Relaxed structures from a DFT study of the 180° domain wall on (10-10) in wurtzite Al0.583Sc0.417N

They can include metastable forms and reference structures, such as a clean host or a free molecule. Learned potentials proposed many of the starting structures, and made any amorphous part.

The alloy with the wall at one place (Al63N108Sc45), relaxed in r2SCAN+rVV10:
216
Lattice="9.8896 0 0.0103 0 9.9419 -0.0073 0.0264 1.6398 25.847" pbc="T T T"
N 2.759 2.271 0.883
N 2.534 5.755 0.948
Al 4.548 5.835 0.865
N 7.681 5.762 0.88
N 7.671 8.859 0.87
Sc 4.883 2.339 1.003
Sc 9.803 5.728 0.958
Al 4.676 9.031 0.956
Al 9.579 8.99 1.017
Al 9.491 2.444 1.069
N 2.751 9.15 1.079
N 7.493 2.538 1.156
N 5.162 7.374 1.718
N 5.136 4.298 1.773
Al 7.095 7.327 1.782
N 0.129 0.751 1.888
Al 2.124 0.775 1.852
Sc 2.298 3.987 1.947
Al 7.079 4.259 1.856
N 5.218 0.555 1.981
Sc 7.263 0.613 1.951
N 0.204 3.933 1.999
N 0.183 7.515 2.026
Sc 2.247 7.454 2.058
Al 4.614 0.724 3.75
N 2.683 0.79 3.678
N 7.572 4.307 3.724
N 7.518 7.397 3.744
Al 9.614 0.691 3.839
Al 9.511 4.137 3.781
Sc 4.857 7.389 3.816
Al 9.491 7.417 3.813
N 7.761 0.559 3.912
Sc 4.825 4.168 3.858
N 2.755 4.191 3.971
N 2.806 7.292 4.035
N 5.162 2.295 4.626
N 0.246 5.757 4.576
N 0.006 2.45 4.745
Sc 7.293 2.395 4.681
N 5.18 9.177 4.744
Sc 2.161 2.446 4.82
Al 2.169 5.74 4.819
Al 7.16 5.824 4.822
N 0.161 9.006 4.757
Al 7.101 9.005 4.766
Sc 2.257 9.05 4.873
N 5.286 5.796 5.037
N 7.753 5.869 6.614
N 7.573 8.851 6.598
Al 9.519 8.995 6.597
Sc 4.729 2.382 6.675
N 7.661 2.408 6.678
Al 9.563 2.376 6.686
Sc 9.8 5.739 6.657
N 2.567 5.69 6.764
Al 4.568 5.711 6.77
Sc 4.808 8.97 6.772
N 2.594 2.357 6.878
N 2.732 9.077 6.921
N 0.086 0.697 7.491
N 0.342 7.549 7.527
Sc 7.247 4.137 7.646
N 5.162 4.157 7.601
Al 7.099 7.318 7.634
Al 2.052 0.721 7.699
N 5.297 0.744 7.709
Sc 7.34 0.686 7.733
N 0.163 3.897 7.741
Al 2.103 3.997 7.741
Al 2.205 7.419 7.69
N 5.171 7.168 7.811
N 7.658 7.488 9.438
Sc 9.72 7.407 9.529
N 2.409 0.746 9.614
Sc 4.61 0.715 9.594
Al 9.566 4 9.627
N 2.601 4.061 9.577
Sc 4.701 4.108 9.605
N 2.62 7.337 9.586
Al 4.591 7.313 9.619
Sc 9.767 0.744 9.674
N 7.65 3.984 9.677
N 7.663 0.722 9.822
N 0.217 5.603 10.44
N 5.21 8.886 10.422
N 5.274 2.389 10.53
Al 2.1 2.478 10.534
Al 2.14 5.674 10.508
Al 7.106 8.977 10.485
Al 7.149 2.392 10.568
N 0.215 2.517 10.645
Sc 7.192 5.793 10.614
Al 2.155 8.966 10.572
N 5.087 5.841 10.714
N 0.289 8.989 10.748
N 2.713 2.496 12.303
N 7.566 8.817 12.347
Al 9.503 2.433 12.444
N 7.589 2.562 12.408
N 2.584 5.706 12.43
N 2.727 8.902 12.353
Sc 4.787 2.432 12.503
Al 4.563 5.744 12.549
Sc 9.752 5.702 12.512
Sc 4.803 8.928 12.466
Al 9.501 8.979 12.492
N 7.693 5.73 12.628
N 0.306 3.883 13.329
Al 2.207 3.998 13.303
Al 2.148 7.393 13.295
Sc 2.182 10.698 13.293
Al 7.106 4.124 13.353
N 5.177 4.207 13.448
Al 7.125 7.318 13.426
N 0.236 7.527 13.442
Sc 7.356 10.649 13.404
N 9.812 10.681 13.417
N 5.193 7.223 13.517
N 5.139 10.646 13.557
N 2.43 3.899 15.194
N 7.293 3.982 15.209
N 2.299 7.375 15.155
Sc 0.273 3.914 15.344
Al 5.32 4.027 15.318
Al 0.367 7.436 15.313
N 7.263 7.53 15.313
N 2.188 10.833 15.332
Al 5.344 7.405 15.38
N 7.239 10.543 15.429
Al 5.35 10.614 15.412
Al 0.269 10.674 15.389
Al 2.885 2.396 16.24
Sc 2.82 5.671 16.151
N 4.981 5.694 16.177
Sc 7.69 5.723 16.212
N 9.819 5.805 16.172
Sc 2.759 9.057 16.199
N 4.869 2.343 16.31
N 4.84 9.018 16.315
Al 7.834 9.029 16.289
N 9.759 9.019 16.29
N 9.665 2.213 16.436
Sc 7.616 2.327 16.397
N 2.247 2.472 18.055
N 2.195 9.002 18.141
N 7.299 9.154 18.116
Al 0.359 2.299 18.215
Al 5.321 2.273 18.247
Sc 0.275 5.629 18.207
N 2.417 5.582 18.199
Sc 5.263 5.592 18.219
Al 0.327 9.041 18.172
Al 5.391 9.078 18.154
N 7.412 5.493 18.306
N 7.196 2.311 18.428
N 4.681 3.808 19.055
Al 2.812 3.963 19.07
N 4.943 7.479 19.062
Sc 2.761 10.671 19.116
N 9.72 3.831 19.224
Al 7.83 3.869 19.248
Sc 2.774 7.361 19.17
Sc 7.711 7.399 19.156
N 9.838 7.452 19.165
N 4.851 10.606 19.175
Al 7.809 10.649 19.194
N 9.752 10.626 19.169
N 2.337 4.061 20.927
Sc 5.22 3.843 21.043
Al 0.402 3.93 21.02
Al 0.345 10.597 21.033
N 7.267 10.586 21.049
N 7.296 3.81 21.065
Sc 5.234 7.422 21.116
N 2.218 10.469 21.075
Al 5.355 10.604 21.078
Sc 0.313 7.357 21.206
N 7.371 7.451 21.18
N 2.462 7.316 21.254
Al 7.855 2.234 21.934
N 9.793 2.301 21.877
Sc 2.695 2.291 22.037
Al 2.838 5.587 21.972
N 4.766 5.616 21.954
Sc 7.728 5.601 22.041
Al 2.881 9.016 22.044
N 4.79 2.138 22.106
N 9.82 5.45 22.09
N 4.775 9.143 22.145
Al 7.775 9.06 22.077
N 9.638 9.16 22.101
N 2.195 9.066 23.749
N 7.416 2.157 23.831
N 2.405 5.444 23.847
Al 5.427 2.182 23.883
Al 0.421 5.547 23.919
Al 0.349 9.032 23.856
N 7.264 8.969 23.932
Sc 0.139 2.389 23.975
N 2.197 2.472 23.999
Sc 5.129 5.736 23.961
N 7.192 5.837 24.007
Al 5.336 9.061 23.985
N 9.867 7.302 24.645
Sc 2.574 7.345 24.737
N 4.973 3.805 24.772
Al 7.85 7.376 24.809
Al 7.826 10.511 24.845
Al 2.927 3.914 24.85
Sc 7.527 4.044 24.912
N 4.67 7.54 24.854
Sc 2.712 10.675 24.886
N 4.883 10.651 24.902
N 9.644 4.169 25.032
N 9.799 10.492 24.977

The alloy with the wall at one place (Al63N108Sc45), relaxed in r2SCAN+rVV10:
216
Lattice="9.8896 0 0 0 9.9419 0 -0.0966 1.6604 25.8355" pbc="T T T"
N 2.712 2.442 0.789
N 7.684 8.953 0.835
N 2.486 8.883 0.87
Sc 9.798 8.945 0.938
Al 4.626 2.417 0.962
Al 9.503 2.523 1.011
N 7.559 2.554 0.954
N 7.712 5.596 0.971
Al 9.62 5.663 1.044
Al 4.506 8.978 0.985
Al 4.583 5.749 1.06
N 2.691 5.853 1.103
N 4.949 0.713 1.796
Sc 7.125 0.712 1.801
Sc 2.235 0.775 1.838
N 0.102 0.885 1.811
Sc 2.208 4.062 1.901
N 5.109 4.081 1.915
Al 7.044 4.104 1.886
Sc 7.182 7.324 1.939
N 5.072 7.382 1.923
N 0.134 4.067 1.962
Al 2.116 7.363 1.993
N 0.194 7.192 2.08
N 7.558 4.231 3.726
Sc 9.613 0.675 3.837
N 2.795 4.04 3.829
Al 4.668 4.099 3.813
Al 9.463 4.145 3.791
Al 4.599 7.343 3.794
N 2.715 7.506 3.783
N 2.52 0.64 3.892
N 7.489 0.572 3.885
Sc 4.692 0.68 3.856
Al 9.54 7.255 3.924
N 7.661 7.295 3.977
N -0.001 2.536 4.735
N 5.227 8.828 4.7
Sc 2.144 2.42 4.828
N 5.074 2.521 4.756
Sc 7.203 2.464 4.789
N 0.138 5.647 4.805
Sc 2.233 5.722 4.783
N 5.092 5.723 4.784
Al 7.029 5.724 4.796
N 0.205 8.831 4.847
Al 7.096 8.873 4.795
Al 2.101 8.985 4.794
Al 9.467 5.7 6.634
N 7.555 8.797 6.647
N 2.661 9.112 6.601
Al 4.653 5.638 6.739
N 7.565 5.65 6.652
Al 9.486 8.848 6.653
Sc 4.76 8.944 6.691
Sc 4.608 2.47 6.782
N 7.606 2.546 6.805
Sc 9.684 2.451 6.823
N 2.782 5.53 6.753
N 2.386 2.362 6.928
N 0.105 7.278 7.49
Al 2.039 0.609 7.623
N 5.232 0.745 7.6
Al 7.101 7.217 7.597
Sc 2.204 7.334 7.61
Sc 7.333 0.703 7.674
Al 2.045 4.103 7.665
Al 7.112 4.112 7.684
N 0.129 4.271 7.697
N 5.15 7.175 7.716
N 0.034 10.415 7.704
N 5.204 4.167 7.753
N 2.115 4.127 9.499
N 7.327 7.203 9.542
N 2.269 10.489 9.516
Al 0.271 0.644 9.619
Sc 5.037 0.761 9.61
Al 0.214 4.097 9.583
Al 5.292 4.12 9.642
N 7.229 4.051 9.605
Al 5.323 7.228 9.595
Sc 9.852 7.347 9.586
N 2.067 7.45 9.618
N 7.119 0.856 9.713
N 9.648 2.371 10.258
Sc 2.612 2.425 10.432
N 4.711 8.8 10.439
Al 7.724 2.439 10.45
N 4.795 5.707 10.539
Sc 2.679 5.758 10.544
Al 2.739 8.918 10.483
N 4.715 2.594 10.561
Al 7.709 5.583 10.565
Sc 7.54 9.065 10.645
N 9.608 5.553 10.685
N 9.618 9.152 10.7
N 1.997 2.452 12.35
Sc -0.018 2.432 12.392
N 7.368 2.437 12.419
Al 5.306 2.497 12.355
Al 5.239 5.635 12.39
N 7.13 5.561 12.36
N 2.316 8.897 12.368
Al 0.248 5.755 12.514
N 2.119 5.814 12.521
Al 0.324 8.972 12.485
Sc 4.981 9.03 12.496
N 7.053 9.173 12.64
N 4.602 1 13.244
N 4.732 4.044 13.244
Sc 2.622 4.053 13.413
Al 7.722 4.101 13.412
N 4.711 7.162 13.428
Al 2.761 7.313 13.38
Sc 7.549 7.316 13.404
N 9.631 7.394 13.387
Al 7.725 10.725 13.441
Sc 2.529 10.753 13.372
N 9.631 4.221 13.502
N 9.706 10.539 13.498
N 2.103 7.401 15.119
Al 0.247 7.39 15.241
N 7.176 10.888 15.237
Al 0.23 4.058 15.324
Sc 5.173 4.119 15.274
N 7.274 4.104 15.276
Al 5.191 7.297 15.276
Al 0.283 10.74 15.339
Sc 5.086 10.813 15.255
N 2.129 3.938 15.432
N 7.117 7.205 15.4
N 2.197 10.876 15.43
N 4.673 8.945 16.023
N 9.573 2.416 16.126
Al 7.688 2.488 16.201
N 4.549 5.821 16.191
Sc 2.548 9.037 16.247
Sc 7.649 9.055 16.194
Sc 2.506 5.743 16.294
Al 7.762 5.665 16.268
N 9.739 5.75 16.27
N -0.055 9.055 16.299
Al 2.714 2.457 16.417
N 4.602 2.512 16.447
N 7.123 5.594 18.039
N 7.185 2.514 18.089
Sc 4.984 9.019 18.093
N 7.053 9.013 18.115
Sc 0.13 2.393 18.163
Al 5.222 2.443 18.208
Sc 5.038 5.617 18.169
Al 0.298 5.744 18.181
Al 0.349 8.992 18.227
N 2.198 2.413 18.266
N 2.236 5.68 18.413
N 2.302 9.006 18.377
Al 7.646 4.114 19.049
N 9.533 4.212 19.022
N 9.684 7.364 18.987
N 4.641 10.811 19.045
Sc 7.602 7.314 19.095
Al 2.74 3.984 19.243
N 4.638 7.332 19.189
N 9.694 10.515 19.223
Al 2.719 10.742 19.165
Sc 7.582 10.659 19.159
N 4.634 3.881 19.274
Al 2.719 7.336 19.28
N 7.147 4.2 20.92
Sc 0.153 4.049 21.024
N 2.241 3.995 21.081
Al 5.205 4.056 21.059
N 2.25 7.344 21.135
Sc 5.176 7.338 21.136
Sc 0.122 7.369 21.085
N 7.047 10.543 21.129
Al 0.323 10.665 21.064
N 2.308 10.738 21.072
Sc 4.986 10.695 21.08
N 7.352 7.373 21.224
N 9.541 2.27 21.89
N 4.577 5.567 21.928
Sc 7.464 2.398 22.033
Al 2.706 5.636 21.971
Al 7.69 5.677 22.045
Al 2.668 9.037 22
Al 2.793 2.452 22.061
N 4.519 8.999 22.07
Al 7.729 9.071 22.06
N 9.65 9.148 22.069
N 4.778 2.534 22.184
N 9.579 5.672 22.213
N 2.243 5.562 23.831
N 7.108 5.563 23.825
N 2.196 9.186 23.821
N 2.222 2.415 23.878
Sc 0.134 2.46 23.908
Sc 5.037 5.655 23.938
Al 0.297 9.072 23.878
N 7.18 9.148 23.863
Al 0.314 5.681 23.985
Sc 5.09 9.095 24.014
Al 5.234 2.415 24.077
N 7.174 2.417 24.134
N 9.616 10.592 24.741
Al 2.755 3.992 24.773
Sc 7.647 7.335 24.779
Al 2.654 10.742 24.787
Al 7.714 10.671 24.814
N 4.673 3.941 24.943
Al 7.627 4.113 24.891
N -0.002 7.394 24.895
Sc 2.474 7.409 24.89
N 9.553 4.23 24.965
N 4.681 7.372 25.038
N 4.556 10.836 24.959

The alloy with the wall at one place (Al63N108Sc45), relaxed in r2SCAN+rVV10:
216
Lattice="9.8896 0 0 0 9.9419 0 -0.0966 1.6604 25.8355" pbc="T T T"
N 2.713 2.438 0.792
N 7.683 8.949 0.841
N 2.487 8.881 0.873
Sc 9.797 8.94 0.944
Al 4.628 2.416 0.966
Al 9.501 2.523 1.016
N 7.559 2.554 0.958
N 7.713 5.595 0.976
Al 4.508 8.977 0.989
Al 4.584 5.747 1.065
Al 9.621 5.662 1.051
N 2.692 5.852 1.108
N 4.955 0.713 1.8
Sc 7.131 0.711 1.809
Sc 2.229 0.773 1.839
N 0.095 0.882 1.817
Sc 2.209 4.058 1.901
N 5.111 4.079 1.921
Al 7.045 4.103 1.891
Sc 7.181 7.322 1.946
N 5.072 7.381 1.928
N 0.135 4.066 1.968
Al 2.118 7.362 1.998
N 0.195 7.188 2.093
N 7.558 4.23 3.731
Sc 9.609 0.672 3.847
N 2.799 4.034 3.826
Al 4.67 4.097 3.818
Al 9.462 4.142 3.797
Al 4.598 7.34 3.797
N 2.714 7.505 3.788
N 2.519 0.634 3.889
N 7.486 0.571 3.9
Sc 4.692 0.679 3.856
Al 9.536 7.252 3.937
N 7.661 7.293 3.983
N 0.005 2.536 4.735
N 5.228 8.827 4.701
Sc 2.146 2.414 4.828
N 5.065 2.518 4.775
Sc 7.204 2.469 4.796
N 0.127 5.64 4.828
Sc 2.22 5.715 4.772
N 5.104 5.722 4.781
Al 7.044 5.724 4.812
Al 7.098 8.865 4.808
Al 2.092 8.984 4.796
N 0.195 8.829 4.861
N 2.653 9.119 6.594
N 2.783 5.518 6.724
Al 4.654 5.634 6.712
N 7.572 5.657 6.674
Al 9.483 5.701 6.671
N 7.539 8.777 6.67
Al 9.477 8.843 6.671
Sc 4.751 8.955 6.68
Sc 4.582 2.467 6.79
Sc 9.722 2.467 6.824
N 7.636 2.566 6.799
N 2.334 2.349 6.931
N 0.173 7.286 7.502
Sc 7.299 0.721 7.636
N 5.238 0.752 7.619
Sc 2.245 7.329 7.59
Al 2 0.59 7.665
Al 2.077 4.105 7.706
Al 7.103 4.112 7.706
N 5.237 4.172 7.738
N 5.086 7.177 7.732
Al 7.038 7.204 7.654
N 0.015 10.427 7.715
N 0.193 4.287 7.789
N 2.805 4.076 9.395
Al 4.663 4.118 9.53
N 7.602 7.137 9.474
Sc 9.662 7.253 9.543
N 2.603 10.446 9.458
Sc 4.721 0.665 9.573
Al 9.491 0.731 9.599
N 7.579 4.058 9.565
Al 9.482 4.075 9.584
Al 4.586 7.287 9.569
N 2.605 7.441 9.61
N 7.566 0.858 9.679
N 0.114 2.397 10.313
Sc 2.191 2.36 10.299
N 5.206 8.806 10.447
N 5.128 2.541 10.479
Al 7.05 2.48 10.516
Al 7.025 5.628 10.482
N 5.068 5.704 10.544
Al 2.046 8.995 10.522
Sc 7.259 8.951 10.532
N 0.204 5.525 10.638
Sc 2.28 5.659 10.573
N 0.054 9.108 10.626
N 2.651 2.451 12.281
Al 4.578 2.491 12.273
N 7.621 5.514 12.283
N 2.587 8.877 12.326
N 7.509 2.441 12.391
Sc 9.618 2.417 12.424
Al 9.509 5.614 12.417
Al 4.645 5.735 12.441
Sc 4.704 8.877 12.432
Al 9.5 9.105 12.512
N 2.764 5.873 12.552
N 7.569 9.199 12.587
N 4.972 0.888 13.186
N 5.044 4.051 13.211
Al 6.96 0.887 13.315
Al 7.026 4.036 13.282
Al 1.977 7.38 13.278
N 9.833 7.351 13.307
Sc 2.35 10.672 13.337
Sc 2.316 4.102 13.444
N 5.276 7.175 13.434
Sc 7.371 7.271 13.399
N 0.198 4.173 13.461
N 0.228 10.6 13.455
N 2.014 7.415 15.125
N 7.069 0.985 15.201
N 7.226 4.129 15.221
Al 0.26 4.059 15.337
Sc 5.093 4.144 15.309
Al 5.296 7.325 15.301
Al 0.149 7.389 15.294
Al 0.352 10.77 15.326
Sc 4.967 10.815 15.297
N 2.317 10.888 15.442
N 2.195 3.961 15.507
N 7.271 7.261 15.459
N 4.677 8.929 16.041
N 9.568 2.42 16.094
Al 7.661 2.504 16.135
N 4.572 5.884 16.195
Sc 2.551 9.014 16.246
Sc 7.658 9.15 16.18
Al 7.764 5.646 16.264
N 9.73 5.72 16.277
Sc 2.524 5.796 16.294
N -0.053 9.114 16.292
Al 2.738 2.473 16.471
N 4.61 2.541 16.489
N 7.119 5.588 18.037
N 7.208 2.518 18.072
Sc 4.994 9.026 18.105
N 7.06 9.037 18.113
Sc 0.108 2.398 18.155
Al 5.246 2.452 18.229
Sc 5.038 5.624 18.18
Al 0.307 5.74 18.184
Al 0.35 9.011 18.228
N 2.181 2.414 18.29
N 2.246 5.688 18.413
N 2.302 9.01 18.377
Al 7.651 4.117 19.049
N 9.538 4.214 19.028
N 9.689 7.371 18.969
Sc 7.607 7.324 19.07
N 4.644 10.82 19.053
N 4.643 7.339 19.197
N 9.696 10.525 19.231
Al 2.719 10.746 19.174
Sc 7.585 10.669 19.168
N 4.637 3.886 19.285
Al 2.741 3.988 19.25
Al 2.722 7.343 19.288
N 7.151 4.199 20.922
Sc 0.157 4.048 21.03
N 2.243 3.999 21.088
Al 5.208 4.059 21.068
N 2.245 7.347 21.137
Sc 5.191 7.341 21.141
Sc 0.116 7.372 21.079
N 7.047 10.547 21.138
Al 0.327 10.669 21.071
N 2.312 10.738 21.08
Sc 4.987 10.697 21.089
N 7.366 7.376 21.211
N 9.543 2.272 21.9
N 4.58 5.573 21.932
Sc 7.466 2.401 22.041
Al 2.707 5.642 21.976
Al 7.696 5.679 22.043
Al 2.669 9.036 22.005
Al 2.795 2.455 22.067
N 4.521 8.997 22.074
Al 7.734 9.072 22.062
N 9.654 9.149 22.072
N 4.78 2.538 22.192
N 9.583 5.676 22.214
N 2.246 5.564 23.836
N 7.112 5.565 23.824
N 2.197 9.186 23.826
N 2.224 2.415 23.883
Sc 0.135 2.46 23.917
Sc 5.039 5.657 23.942
Al 0.299 9.071 23.881
N 7.183 9.145 23.865
Al 0.316 5.682 23.988
Sc 5.092 9.095 24.018
Al 5.236 2.415 24.084
N 7.175 2.416 24.141
N 9.617 10.59 24.747
Al 2.758 3.993 24.777
Sc 7.65 7.335 24.784
Al 2.655 10.741 24.792
Al 7.715 10.669 24.819
N 4.675 3.943 24.947
Al 7.628 4.115 24.895
N 0 7.395 24.901
Sc 2.476 7.41 24.896
N 9.553 4.233 24.969
N 4.683 7.372 25.044
N 4.557 10.835 24.964

The alloy with the wall at one place (Al63N108Sc45), relaxed in r2SCAN+rVV10:
216
Lattice="9.8896 0 0 0 9.9419 0 -0.0966 1.6604 25.8355" pbc="T T T"
N 2.705 2.439 0.788
N 7.676 8.95 0.843
N 2.479 8.88 0.871
Sc 9.79 8.941 0.944
Al 4.621 2.415 0.961
Al 9.495 2.521 1.016
N 7.552 2.552 0.959
N 7.708 5.594 0.981
Al 4.501 8.976 0.986
Al 4.577 5.746 1.062
Al 9.616 5.66 1.052
N 2.685 5.851 1.106
N 4.947 0.712 1.796
Sc 7.124 0.711 1.81
Sc 2.224 0.773 1.836
N 0.09 0.882 1.817
Sc 2.204 4.058 1.901
N 5.105 4.078 1.918
Al 7.038 4.101 1.892
Sc 7.175 7.322 1.946
N 5.065 7.38 1.924
N 0.13 4.065 1.968
Al 2.112 7.362 1.996
N 0.191 7.188 2.091
N 7.555 4.232 3.732
Sc 9.607 0.677 3.847
N 2.796 4.039 3.826
Al 4.667 4.101 3.816
Al 9.459 4.145 3.797
Al 4.595 7.343 3.795
N 2.711 7.508 3.786
N 2.517 0.639 3.887
N 7.484 0.576 3.9
Sc 4.688 0.683 3.853
Al 9.534 7.255 3.935
N 7.659 7.297 3.982
N 0.004 2.54 4.737
N 5.227 8.831 4.696
Sc 2.144 2.418 4.827
N 5.064 2.522 4.772
Sc 7.204 2.473 4.799
N 0.126 5.644 4.826
Sc 2.219 5.719 4.774
N 5.103 5.726 4.78
Al 7.043 5.728 4.812
Al 7.098 8.87 4.805
Al 2.092 8.988 4.794
N 0.195 8.833 4.857
N 2.655 9.128 6.592
N 2.785 5.526 6.727
Al 4.655 5.642 6.713
N 7.572 5.666 6.674
Al 9.484 5.71 6.67
N 7.542 8.785 6.666
Al 9.48 8.849 6.668
Sc 4.753 8.964 6.675
Sc 4.582 2.478 6.786
Sc 9.725 2.476 6.827
N 7.641 2.575 6.801
N 2.335 2.359 6.929
N 0.181 7.294 7.499
Sc 7.308 0.728 7.636
N 5.246 0.763 7.607
Sc 2.253 7.339 7.593
Al 2.002 0.6 7.664
Al 2.078 4.113 7.709
Al 7.106 4.122 7.707
N 5.24 4.18 7.737
N 5.086 7.188 7.73
Al 7.039 7.214 7.651
N 0.018 10.432 7.714
N 0.195 4.3 7.792
N 2.807 4.084 9.398
Al 4.665 4.128 9.528
N 7.608 7.15 9.467
Sc 9.669 7.259 9.537
N 2.609 10.456 9.455
Sc 4.728 0.677 9.556
Al 9.502 0.737 9.599
N 7.582 4.07 9.57
Al 9.489 4.087 9.585
Al 4.59 7.302 9.57
N 2.611 7.454 9.617
N 7.576 0.869 9.681
N 0.14 2.406 10.296
Sc 2.221 2.367 10.317
N 5.218 8.826 10.439
N 5.118 2.544 10.483
Al 7.044 2.49 10.513
Al 7.032 5.647 10.482
N 5.073 5.715 10.532
Al 2.051 9.01 10.526
Sc 7.276 8.959 10.536
Sc 2.28 5.668 10.576
N 0.06 9.107 10.632
N 0.204 5.537 10.652
N 2.658 2.459 12.318
Al 4.6 2.508 12.299
N 7.629 5.572 12.289
N 2.594 8.924 12.332
Sc 9.609 2.438 12.381
N 7.537 2.461 12.373
Al 4.64 5.725 12.417
Al 9.519 5.673 12.437
Sc 4.711 8.962 12.411
Al 9.524 9.07 12.527
N 2.754 5.843 12.557
N 7.589 9.174 12.594
N 5.103 0.937 13.223
N 5.141 4.075 13.179
Al 7.042 0.897 13.329
Al 7.061 4.058 13.281
Al 2.047 7.396 13.316
N 5.208 7.216 13.393
Sc 7.26 7.28 13.417
N 0.077 7.362 13.384
Sc 2.245 10.692 13.382
Sc 2.193 4.106 13.461
N 0.11 4.188 13.486
N 0.163 10.619 13.455
Al 4.561 7.383 15.136
N 2.652 7.454 15.088
N 7.549 0.977 15.19
Sc 4.779 4.046 15.242
N 7.492 4.126 15.236
Al 9.484 10.769 15.247
Al 9.471 4.15 15.299
Sc 4.763 10.817 15.295
N 2.73 3.935 15.434
N 7.722 7.179 15.414
Al 9.592 7.31 15.357
N 2.684 10.878 15.405
N 5.073 8.942 16.009
N 0.105 2.465 16.082
N 4.982 5.867 16.139
Al 7.158 2.512 16.247
N 0.234 5.706 16.246
Al 6.968 5.705 16.226
Sc 7.262 9.029 16.164
Sc 2.202 9.098 16.216
Al 2.059 2.446 16.305
Sc 2.364 5.739 16.255
N 0.002 9.089 16.26
N 5.285 2.492 16.437
N 7.017 5.553 18.084
Sc 4.912 9.003 18.087
Sc -0.029 2.397 18.179
N 2.113 2.401 18.233
N 7.348 2.48 18.198
Sc 4.917 5.601 18.215
Al 0.343 5.727 18.159
Al 0.293 8.987 18.23
N 7.005 8.973 18.159
Al 5.292 2.419 18.272
N 2.281 9.002 18.341
N 2.319 5.661 18.394
N 9.537 4.256 19.044
N 9.693 7.338 18.958
N 4.609 10.809 19.032
Al 7.655 4.138 19.089
Sc 7.597 7.269 19.065
Al 2.682 10.756 19.129
Al 2.715 3.929 19.222
N 4.592 7.336 19.204
N 9.676 10.48 19.248
Sc 7.581 10.587 19.208
N 4.615 3.828 19.287
Al 2.687 7.338 19.283
N 7.132 4.198 20.943
Sc 0.152 4.045 21.038
N 2.233 3.985 21.073
Al 5.189 4.043 21.07
N 2.213 7.337 21.13
Sc 5.183 7.337 21.13
Sc 0.088 7.36 21.078
Al 0.318 10.652 21.073
N 2.299 10.729 21.061
Sc 4.951 10.685 21.078
N 7.361 7.364 21.212
N 7.011 10.526 21.163
N 9.529 2.259 21.89
N 4.565 5.567 21.918
Sc 7.451 2.387 22.036
Al 2.693 5.633 21.961
Al 2.649 9.023 21.997
Al 2.778 2.445 22.061
Al 7.682 5.671 22.055
N 4.5 8.983 22.07
Al 7.719 9.057 22.074
N 9.639 9.138 22.079
N 4.761 2.524 22.191
N 9.569 5.667 22.222
N 2.238 5.557 23.827
N 7.095 5.561 23.832
N 2.186 9.18 23.822
N 2.209 2.408 23.878
Sc 0.119 2.452 23.911
Sc 5.022 5.652 23.934
Al 0.287 9.063 23.885
N 7.17 9.135 23.875
Al 0.308 5.676 23.99
Sc 5.078 9.088 24.013
Al 5.225 2.408 24.08
N 7.165 2.41 24.139
N 9.606 10.585 24.747
Al 2.747 3.986 24.772
Sc 7.637 7.327 24.791
Al 2.644 10.736 24.789
Al 7.703 10.663 24.82
N 4.665 3.937 24.941
Al 7.617 4.109 24.895
N -0.008 7.388 24.904
Sc 2.466 7.404 24.893
N 9.544 4.225 24.968
N 4.672 7.366 25.04
N 4.546 10.829 24.96
